Relaxed crystal structures

Y4BiSe3 (Pm-3m), relaxed in r2SCAN+rVV10:
{"group": "Pm-3m", "cell": {"a": 5.901}, "sites": [["Bi", "1a", 0, 0, 0], ["Se", "3c", 0, 0.5, 0.5], ["Y", "1b", 0.5, 0.5, 0.5], ["Y", "3d", 0.5, 0, 0]]}

CaY3BiSe3 (Pm-3m), relaxed in r2SCAN+rVV10:
{"group": "Pm-3m", "cell": {"a": 5.941}, "sites": [["Bi", "1a", 0, 0, 0], ["Se", "3c", 0, 0.5, 0.5], ["Ca", "1b", 0.5, 0.5, 0.5], ["Y", "3d", 0.5, 0, 0]]}

Y3BiMgSe3 (Pm-3m), relaxed in r2SCAN+rVV10:
{"group": "Pm-3m", "cell": {"a": 5.901}, "sites": [["Bi", "1a", 0, 0, 0], ["Se", "3c", 0, 0.5, 0.5], ["Mg", "1b", 0.5, 0.5, 0.5], ["Y", "3d", 0.5, 0, 0]]}

Y3BiMgSe3 (Pm-3m), relaxed in PBEsol:
{"group": "Pm-3m", "cell": {"a": 5.859}, "sites": [["Bi", "1a", 0, 0, 0], ["Se", "3c", 0, 0.5, 0.5], ["Mg", "1b", 0.5, 0.5, 0.5], ["Y", "3d", 0.5, 0, 0]]}

CaY4BiSe4 (I4/m), relaxed in r2SCAN+rVV10:
{"group": "I4/m", "cell": {"a": 9.305, "c": 5.878}, "sites": [["Bi", "2a", 0, 0, 0], ["Ca", "2b", 0, 0, 0.5], ["Y", "8h", 0.3098, 0.1046, 0], ["Se", "8h", 0.1976, 0.3967, 0]]}

La4BiSe3 (Pm-3m), relaxed in r2SCAN+rVV10:
{"group": "Pm-3m", "cell": {"a": 6.24}, "sites": [["Bi", "1a", 0, 0, 0], ["Se", "3c", 0, 0.5, 0.5], ["La", "1b", 0.5, 0.5, 0.5], ["La", "3d", 0.5, 0, 0]]}

Y4BiMgSe4 (I4/m), relaxed in r2SCAN+rVV10:
{"group": "I4/m", "cell": {"a": 9.278, "c": 5.738}, "sites": [["Bi", "2a", 0, 0, 0], ["Mg", "2b", 0, 0, 0.5], ["Y", "8h", 0.3133, 0.1032, 0], ["Se", "8h", 0.2064, 0.3978, 0]]}

CaY6Bi2MgSe6 (Fm-3m), relaxed in r2SCAN+rVV10:
{"group": "Fm-3m", "cell": {"a": 11.818}, "sites": [["Mg", "4a", 0, 0, 0], ["Ca", "4b", 0.5, 0.5, 0.5], ["Bi", "8c", 0.25, 0.25, 0.25], ["Y", "24d", 0, 0.25, 0.25], ["Se", "24e", 0.242, 0, 0]]}

Er3BiMgSe3 (Pm-3m), relaxed in r2SCAN+rVV10:
{"group": "Pm-3m", "cell": {"a": 5.828}, "sites": [["Bi", "1a", 0, 0, 0], ["Se", "3c", 0, 0.5, 0.5], ["Mg", "1b", 0.5, 0.5, 0.5], ["Er", "3d", 0.5, 0, 0]]}

CaY7Bi2Se6 (Fm-3m), relaxed in r2SCAN+rVV10:
{"group": "Fm-3m", "cell": {"a": 11.841}, "sites": [["Y", "4a", 0, 0, 0], ["Ca", "4b", 0.5, 0.5, 0.5], ["Bi", "8c", 0.25, 0.25, 0.25], ["Y", "24d", 0, 0.25, 0.25], ["Se", "24e", 0.2486, 0, 0]]}

Y15Bi4Mg5AsSe15 (P4/mmm), relaxed in r2SCAN+rVV10:
{"group": "P4/mmm", "cell": {"a": 5.867, "c": 29.333}, "sites": [["As", "1a", 0, 0, 0], ["Se", "1c", 0.5, 0.5, 0], ["Y", "2f", 0, 0.5, 0], ["Y", "2g", 0, 0, 0.0929], ["Mg", "2h", 0.5, 0.5, 0.0993], ["Se", "4i", 0, 0.5, 0.0991], ["Bi", "2g", 0, 0, 0.1958], ["Se", "2h", 0.5, 0.5, 0.1986], ["Y", "4i", 0, 0.5, 0.2001], ["Y", "2g", 0, 0, 0.2979], ["Mg", "2h", 0.5, 0.5, 0.2993], ["Se", "4i", 0, 0.5, 0.2991], ["Bi", "2g", 0, 0, 0.3991], ["Se", "2h", 0.5, 0.5, 0.4002], ["Y", "4i", 0, 0.5, 0.3991], ["Y", "1b", 0, 0, 0.5], ["Mg", "1d", 0.5, 0.5, 0.5], ["Se", "2e", 0, 0.5, 0.5]]}

Y15Bi4Mg5AsSe15 (R-3m), relaxed in r2SCAN+rVV10:
{"group": "R-3m", "cell": {"a": 8.291, "c": 50.809}, "sites": [["As", "3a", 0, 0, 0], ["Bi", "6c", 0, 0, 0.2009], ["Bi", "6c", 0, 0, 0.3969], ["Mg", "6c", 0, 0, 0.0991], ["Mg", "6c", 0, 0, 0.3008], ["Mg", "3b", 0, 0, 0.5], ["Y", "18h", 0.1569, 0.8431, 0.0313], ["Y", "18h", 0.4974, 0.5026, 0.0993], ["Y", "9d", 0.5, 0, 0.5], ["Se", "18h", 0.1667, 0.8333, 0.5337], ["Se", "18h", 0.5002, 0.4998, 0.6004], ["Se", "9e", 0.5, 0, 0]]}

Y3BiMgSe3 (P4/mmm), relaxed in r2SCAN+rVV10:
{"group": "P4/mmm", "cell": {"a": 5.93, "c": 5.755}, "sites": [["Bi", "1a", 0, 0, 0], ["Mg", "1b", 0, 0, 0.5], ["Se", "1c", 0.5, 0.5, 0], ["Y", "1d", 0.5, 0.5, 0.5], ["Se", "2e", 0, 0.5, 0.5], ["Y", "2f", 0, 0.5, 0]]}

Y15Bi4Mg5AsSe15 (Pmm2), relaxed in r2SCAN+rVV10:
{"group": "Pmm2", "cell": {"a": 5.814, "b": 5.846, "c": 29.074}, "sites": [["Y", "1a", 0, 0, -0.0004], ["Y", "1a", 0, 0, 0.1962], ["Y", "1a", 0, 0, 0.3994], ["Y", "1a", 0, 0, 0.5978], ["Y", "1a", 0, 0, 0.7949], ["Y", "1b", 0, 0.5, 0.0948], ["Y", "1b", 0, 0.5, 0.6976], ["Y", "1b", 0, 0.5, 0.8959], ["Y", "1c", 0.5, 0, 0.0951], ["Y", "1c", 0.5, 0, 0.4964], ["Y", "1c", 0.5, 0, 0.6972], ["Y", "1c", 0.5, 0, 0.8962], ["Y", "1d", 0.5, 0.5, 0.4023], ["Y", "1d", 0.5, 0.5, 0.7913], ["Y", "1d", 0.5, 0.5, 1], ["Bi", "1d", 0.5, 0.5, 0.1059], ["Bi", "1d", 0.5, 0.5, 0.2982], ["Bi", "1d", 0.5, 0.5, 0.5074], ["Bi", "1d", 0.5, 0.5, 0.8959], ["Mg", "1b", 0, 0.5, 0.2959], ["Mg", "1b", 0, 0.5, 0.4971], ["Mg", "1c", 0.5, 0, 0.2957], ["Mg", "1d", 0.5, 0.5, 0.2031], ["Mg", "1d", 0.5, 0.5, 0.6054], ["As", "1d", 0.5, 0.5, 0.6945], ["Se", "1a", 0, 0, 0.0979], ["Se", "1a", 0, 0, 0.2977], ["Se", "1a", 0, 0, 0.4982], ["Se", "1a", 0, 0, 0.6961], ["Se", "1a", 0, 0, 0.8971], ["Se", "1b", 0, 0.5, 0.1989], ["Se", "1b", 0, 0.5, 0.4011], ["Se", "1b", 0, 0.5, 0.5964], ["Se", "1b", 0, 0.5, 0.7962], ["Se", "1b", 0, 0.5, 0.996], ["Se", "1c", 0.5, 0, 0.1987], ["Se", "1c", 0.5, 0, 0.3961], ["Se", "1c", 0.5, 0, 0.5985], ["Se", "1c", 0.5, 0, 0.7962], ["Se", "1c", 0.5, 0, 0.9961]]}
